Relaxed structures: Pnma SrCO3(001) on C2/m NiPS3(001)

2 cells of SrCO3(001) on 1 of NiPS3(001), with [100] along [100]; the film is strained by −1.7% and −1.9% in the plane and +1.8% along its normal. The learned potential PET-MAD placed the film on the substrate, for up to three pairs of terminations. DFT then relaxed up to 6 Å on each side of the interface, with the rest of the substrate held and the rest of the film rigid, and the same atoms of each slab alone.

The interface (20 C, 16 Ni, 60 O, 16 P, 48 S and 20 Sr atoms), relaxed in r2SCAN+rVV10:
180
Lattice="5.8008 0 0 0 10.0412 0 0 0 60.48" pbc="T T F"
S 2.509 0.794 7.908
S 5.338 2.51 7.901
S 2.509 4.227 7.908
S 5.409 5.814 7.908
S 2.437 7.531 7.901
S 5.409 9.248 7.908
P 1.52 2.51 8.351
P 4.42 7.531 8.351
Ni 4.413 0.839 9.43
Ni 4.413 4.181 9.43
Ni 1.512 5.86 9.43
Ni 1.512 9.202 9.43
P 1.505 2.51 10.51
P 4.405 7.531 10.51
S 0.516 0.794 10.952
S 3.488 2.51 10.96
S 0.516 4.227 10.952
S 3.416 5.814 10.952
S 0.587 7.531 10.96
S 3.416 9.248 10.952
S 4.422 0.794 14.238
S 1.45 2.51 14.23
S 4.422 4.227 14.238
S 1.521 5.814 14.238
S 4.35 7.531 14.23
S 1.521 9.248 14.238
P 3.433 2.51 14.681
P 0.532 7.531 14.681
Ni 0.525 0.839 15.76
Ni 0.525 4.181 15.76
Ni 3.425 5.86 15.76
Ni 3.425 9.202 15.76
P 3.418 2.51 16.839
P 0.517 7.531 16.839
S 2.429 0.794 17.282
S 5.401 2.51 17.29
S 2.429 4.227 17.282
S 5.329 5.814 17.282
S 2.5 7.531 17.29
S 5.329 9.248 17.282
S 0.534 0.794 20.567
S 3.363 2.51 20.56
S 0.534 4.227 20.567
S 3.434 5.814 20.567
S 0.462 7.531 20.56
S 3.434 9.248 20.567
P 5.345 2.51 21.01
P 2.445 7.531 21.01
Ni 2.438 0.839 22.09
Ni 2.438 4.181 22.09
Ni 5.338 5.86 22.09
Ni 5.338 9.202 22.09
P 5.331 2.51 23.169
P 2.43 7.531 23.169
S 4.342 0.794 23.611
S 1.513 2.51 23.619
S 4.342 4.227 23.611
S 1.441 5.814 23.611
S 4.413 7.531 23.619
S 1.441 9.248 23.611
S 2.445 0.796 26.909
S 5.274 2.51 26.907
S 2.446 4.225 26.908
S 5.335 5.811 26.895
S 2.361 7.534 26.884
S 5.337 9.254 26.897
P 4.346 7.533 27.345
P 1.457 2.511 27.376
Ni 4.349 0.85 28.428
Ni 4.351 4.171 28.424
Ni 1.432 5.864 28.406
Ni 1.434 9.201 28.411
P 1.454 2.515 29.547
P 4.363 7.534 29.514
S 3.345 5.809 29.906
S 3.345 9.256 29.912
S 0.457 0.784 29.97
S 3.439 2.511 29.995
S 0.455 4.244 29.964
S 0.53 7.532 29.962
O 1.534 2.625 32.731
O 1.597 7.649 32.775
Sr 2.391 0.107 32.885
Sr 2.38 5.137 32.892
O 4.28 1.504 33.516
O 4.274 3.748 33.531
O 4.316 6.524 33.478
O 4.322 8.769 33.495
C 1.397 2.621 34.003
C 1.438 7.647 34.041
C 4.29 2.622 34.139
C 4.319 7.642 34.102
O 1.373 1.511 34.662
O 1.366 3.728 34.669
O 1.393 6.534 34.698
O 1.399 8.757 34.704
O 4.35 2.615 35.44
O 4.348 7.634 35.406
Sr 5.223 0.113 35.534
Sr 5.221 5.139 35.535
Sr 2.281 2.623 36.918
Sr 2.292 7.643 36.928
O 3.152 0.086 37.005
O 3.152 5.107 37.005
O 0.475 1.189 37.798
O 0.126 4.02 37.773
O 0.475 6.209 37.798
O 0.126 9.04 37.773
C 3.208 0.089 38.291
C 3.208 5.11 38.291
C 0.306 0.089 38.437
C 0.306 5.11 38.437
O 3.374 1.188 38.931
O 3.374 6.208 38.931
O 3.031 4.018 38.955
O 3.031 9.039 38.955
O 0.256 0.084 39.729
O 0.256 5.105 39.729
Sr 5.173 2.616 39.809
Sr 5.173 7.637 39.809
Sr 2.323 0.086 41.199
Sr 2.323 5.107 41.199
O 1.439 2.622 41.278
O 1.439 7.643 41.278
O 4.117 1.517 42.077
O 4.473 3.706 42.052
O 4.117 6.538 42.077
O 4.473 8.726 42.052
C 1.388 2.616 42.571
C 1.388 7.637 42.571
C 4.289 2.616 42.716
C 4.289 7.637 42.716
O 1.222 1.516 43.209
O 1.568 3.705 43.237
O 1.222 6.537 43.209
O 1.568 8.726 43.237
O 4.34 2.622 44.009
O 4.34 7.643 44.009
Sr 5.224 0.089 44.089
Sr 5.224 5.11 44.089
Sr 2.273 2.62 45.479
Sr 2.273 7.641 45.479
O 3.155 0.085 45.558
O 3.155 5.105 45.558
O 0.126 4.02 46.333
O 0.126 9.04 46.333
O 0.475 1.189 46.358
O 0.475 6.209 46.358
C 3.208 0.089 46.851
C 3.208 5.11 46.851
C 0.306 0.089 46.996
C 0.306 5.11 46.996
O 3.374 1.188 47.491
O 3.031 4.018 47.515
O 3.374 6.208 47.491
O 3.031 9.039 47.515
O 0.248 0.086 48.282
O 0.248 5.107 48.282
Sr 5.184 2.625 48.366
Sr 5.184 7.646 48.366
Sr 2.324 0.113 49.747
Sr 2.324 5.134 49.747
O 1.455 2.611 49.857
O 1.455 7.632 49.857
O 4.277 1.513 50.635
O 4.277 3.727 50.629
O 4.277 6.533 50.635
O 4.277 8.748 50.629
C 1.403 2.62 51.158
C 1.403 7.64 51.158
C 4.314 2.621 51.298
C 4.314 7.642 51.298
O 1.397 1.503 51.782
O 1.396 3.746 51.766
O 1.397 6.524 51.782
O 1.396 8.766 51.766
Sr 5.302 0.113 52.387
Sr 5.302 5.133 52.387
O 4.472 2.624 52.563
O 4.472 7.645 52.563

The strained slab of Pnma SrCO3(001) alone (20 C, 60 O and 20 Sr atoms), relaxed in r2SCAN+rVV10:
100
Lattice="5.8008 0 0 0 10.0412 0 0 0 33.6" pbc="T T F"
O 1.565 2.634 6.889
O 1.565 7.655 6.888
Sr 2.398 0.119 7.045
Sr 2.398 5.14 7.045
O 4.291 1.51 7.671
O 4.291 3.755 7.686
O 4.291 6.53 7.671
O 4.291 8.775 7.686
C 1.42 2.631 8.156
C 1.42 7.652 8.156
C 4.303 2.628 8.293
C 4.303 7.648 8.293
O 1.386 1.519 8.818
O 1.386 3.739 8.824
O 1.386 6.54 8.818
O 1.386 8.76 8.824
O 4.359 2.621 9.595
O 4.359 7.641 9.595
Sr 5.229 0.122 9.694
Sr 5.229 5.143 9.694
Sr 2.287 2.629 11.074
Sr 2.287 7.65 11.074
O 3.152 0.092 11.16
O 3.152 5.113 11.16
O 0.128 4.026 11.929
O 0.128 9.046 11.929
O 0.477 1.195 11.954
O 0.477 6.215 11.954
C 3.21 0.095 12.447
C 3.21 5.116 12.447
C 0.309 0.096 12.593
C 0.309 5.116 12.593
O 3.376 1.194 13.087
O 3.034 4.024 13.111
O 3.376 6.214 13.087
O 3.034 9.045 13.111
O 0.258 0.09 13.885
O 0.258 5.111 13.885
Sr 5.175 2.623 13.965
Sr 5.175 7.643 13.965
Sr 2.325 0.092 15.355
O 1.442 2.628 15.434
Sr 2.325 5.113 15.355
O 1.442 7.649 15.434
O 4.119 1.523 16.233
O 4.475 3.712 16.208
O 4.119 6.544 16.233
O 4.475 8.733 16.208
C 1.39 2.622 16.727
C 1.39 7.643 16.727
C 4.291 2.622 16.872
C 4.291 7.643 16.872
O 1.224 1.522 17.365
O 1.571 3.712 17.393
O 1.224 6.543 17.365
O 1.571 8.732 17.393
Sr 5.226 0.095 18.245
O 4.343 2.628 18.165
Sr 5.226 5.116 18.245
O 4.343 7.649 18.165
Sr 2.275 2.627 19.635
Sr 2.275 7.647 19.635
O 3.158 0.091 19.714
O 3.158 5.111 19.714
O 0.477 1.195 20.514
O 0.128 4.026 20.489
O 0.477 6.215 20.514
O 0.128 9.046 20.489
C 3.21 0.095 21.006
C 3.21 5.116 21.006
C 0.309 0.096 21.152
C 0.309 5.116 21.152
O 3.376 1.194 21.647
O 3.376 6.214 21.647
O 3.034 4.024 21.671
O 3.034 9.045 21.671
O 0.25 0.092 22.438
O 0.25 5.113 22.438
Sr 5.186 2.631 22.522
Sr 5.186 7.652 22.522
Sr 2.326 0.119 23.903
Sr 2.326 5.14 23.903
O 1.457 2.617 24.013
O 1.457 7.638 24.013
O 4.279 1.519 24.791
O 4.279 3.733 24.785
O 4.279 6.54 24.791
O 4.279 8.754 24.785
C 1.406 2.626 25.314
C 1.406 7.646 25.314
C 4.316 2.627 25.454
C 4.316 7.648 25.454
O 1.4 1.509 25.938
O 1.398 3.752 25.922
O 1.4 6.53 25.938
O 1.398 8.773 25.922
Sr 5.304 0.119 26.543
Sr 5.304 5.139 26.543
O 4.474 2.63 26.719
O 4.474 7.651 26.719
